Relaxed structures: C3ClN

Hydrostatic pressure was applied to C3ClN. The atoms and the lattice relaxed at each pressure.

C3ClN (P21/m), relaxed in HSE06+D3 (VASP):
{"group": "P2_1/m", "cell": {"a": 5.031, "b": 6.277, "c": 6.072, "beta": 95.42}, "sites": [["C", "2e", 0.0375, 0.25, 0.226], ["C", "2e", 0.1113, 0.75, 0.6293], ["C", "2e", 0.2774, 0.75, 0.4657], ["Cl", "2e", 0.2341, 0.25, 0.0343], ["N", "2e", 0.4188, 0.75, 0.3255]]}

C3ClN (P21/m), relaxed in rev-vdW-DF2 (Quantum ESPRESSO):
{"group": "P2_1/m", "cell": {"a": 4.891, "b": 5.926, "c": 6.018, "beta": 97.29}, "sites": [["C", "2e", 0.0363, 0.25, 0.2266], ["C", "2e", 0.1149, 0.75, 0.6265], ["C", "2e", 0.2809, 0.75, 0.4629], ["Cl", "2e", 0.2357, 0.25, 0.0327], ["N", "2e", 0.4247, 0.75, 0.3205]]}

C3ClN (P21/m), relaxed in r2SCAN+D3(BJ) (VASP):
{"group": "P2_1/m", "cell": {"a": 4.864, "b": 5.884, "c": 6.017, "beta": 97.23}, "sites": [["C", "2e", 0.0365, 0.25, 0.2273], ["C", "2e", 0.1144, 0.75, 0.6267], ["C", "2e", 0.2802, 0.75, 0.4633], ["Cl", "2e", 0.2344, 0.25, 0.0352], ["N", "2e", 0.4233, 0.75, 0.3213]]}

C3ClN (P21/m), at 1.5 GPa, relaxed in HSE06+D3 (VASP):
{"group": "P2_1/m", "cell": {"a": 4.827, "b": 5.845, "c": 5.906, "beta": 98.03}, "sites": [["C", "2e", 0.0365, 0.25, 0.2252], ["C", "2e", 0.1143, 0.75, 0.6283], ["C", "2e", 0.2828, 0.75, 0.4632], ["Cl", "2e", 0.2363, 0.25, 0.0321], ["N", "2e", 0.4271, 0.75, 0.3219]]}

C3ClN (P21/m), at 1.5 GPa, relaxed in rev-vdW-DF2 (Quantum ESPRESSO):
{"group": "P2_1/m", "cell": {"a": 4.743, "b": 5.628, "c": 5.864, "beta": 99.53}, "sites": [["C", "2e", 0.0373, 0.25, 0.2251], ["C", "2e", 0.1156, 0.75, 0.6264], ["C", "2e", 0.2836, 0.75, 0.4617], ["Cl", "2e", 0.2397, 0.25, 0.0303], ["N", "2e", 0.43, 0.75, 0.3184]]}

C3ClN (P21/m), at 1.5 GPa, relaxed in r2SCAN+D3(BJ) (VASP):
{"group": "P2_1/m", "cell": {"a": 4.736, "b": 5.622, "c": 5.851, "beta": 99.47}, "sites": [["C", "2e", 0.0373, 0.25, 0.2256], ["C", "2e", 0.1152, 0.75, 0.627], ["C", "2e", 0.2831, 0.75, 0.4625], ["Cl", "2e", 0.2378, 0.25, 0.0325], ["N", "2e", 0.4286, 0.75, 0.3197]]}

C3ClN (P21/m), at 3 GPa, relaxed in HSE06+D3 (VASP):
{"group": "P2_1/m", "cell": {"a": 4.7, "b": 5.614, "c": 5.843, "beta": 99.23}, "sites": [["C", "2e", 0.0362, 0.25, 0.2242], ["C", "2e", 0.1159, 0.75, 0.6281], ["C", "2e", 0.2854, 0.75, 0.4619], ["Cl", "2e", 0.2381, 0.25, 0.0304], ["N", "2e", 0.4312, 0.75, 0.3197]]}

C3ClN (P21/m), at 3 GPa, relaxed in rev-vdW-DF2 (Quantum ESPRESSO):
{"group": "P2_1/m", "cell": {"a": 4.664, "b": 5.464, "c": 5.76, "beta": 100.88}, "sites": [["C", "2e", 0.0382, 0.25, 0.2241], ["C", "2e", 0.1156, 0.75, 0.6262], ["C", "2e", 0.2851, 0.75, 0.4607], ["Cl", "2e", 0.2424, 0.25, 0.0286], ["N", "2e", 0.4334, 0.75, 0.317]]}

C3ClN (P21/m), at 3 GPa, relaxed in r2SCAN+D3(BJ) (VASP):
{"group": "P2_1/m", "cell": {"a": 4.66, "b": 5.468, "c": 5.754, "beta": 100.7}, "sites": [["C", "2e", 0.0385, 0.25, 0.2245], ["C", "2e", 0.115, 0.75, 0.627], ["C", "2e", 0.2844, 0.75, 0.4618], ["Cl", "2e", 0.2408, 0.25, 0.0307], ["N", "2e", 0.4319, 0.75, 0.3187]]}

C3ClN (P21/m), at 4.5 GPa, relaxed in HSE06+D3 (VASP):
{"group": "P2_1/m", "cell": {"a": 4.659, "b": 5.481, "c": 5.721, "beta": 100.54}, "sites": [["C", "2e", 0.0386, 0.25, 0.2242], ["C", "2e", 0.1141, 0.75, 0.6272], ["C", "2e", 0.2852, 0.75, 0.4606], ["Cl", "2e", 0.2418, 0.25, 0.0296], ["N", "2e", 0.4327, 0.75, 0.3182]]}

C3ClN (P21/m), at 4.5 GPa, relaxed in rev-vdW-DF2 (Quantum ESPRESSO):
{"group": "P2_1/m", "cell": {"a": 4.631, "b": 5.359, "c": 5.653, "beta": 102.03}, "sites": [["C", "2e", 0.0398, 0.25, 0.2232], ["C", "2e", 0.1141, 0.75, 0.6258], ["C", "2e", 0.285, 0.75, 0.4601], ["Cl", "2e", 0.2452, 0.25, 0.0272], ["N", "2e", 0.4353, 0.75, 0.3166]]}

C3ClN (P21/m), at 4.5 GPa, relaxed in r2SCAN+D3(BJ) (VASP):
{"group": "P2_1/m", "cell": {"a": 4.61, "b": 5.364, "c": 5.677, "beta": 101.62}, "sites": [["C", "2e", 0.0391, 0.25, 0.2236], ["C", "2e", 0.1148, 0.75, 0.6268], ["C", "2e", 0.2851, 0.75, 0.4611], ["Cl", "2e", 0.2426, 0.25, 0.0293], ["N", "2e", 0.4339, 0.75, 0.3176]]}
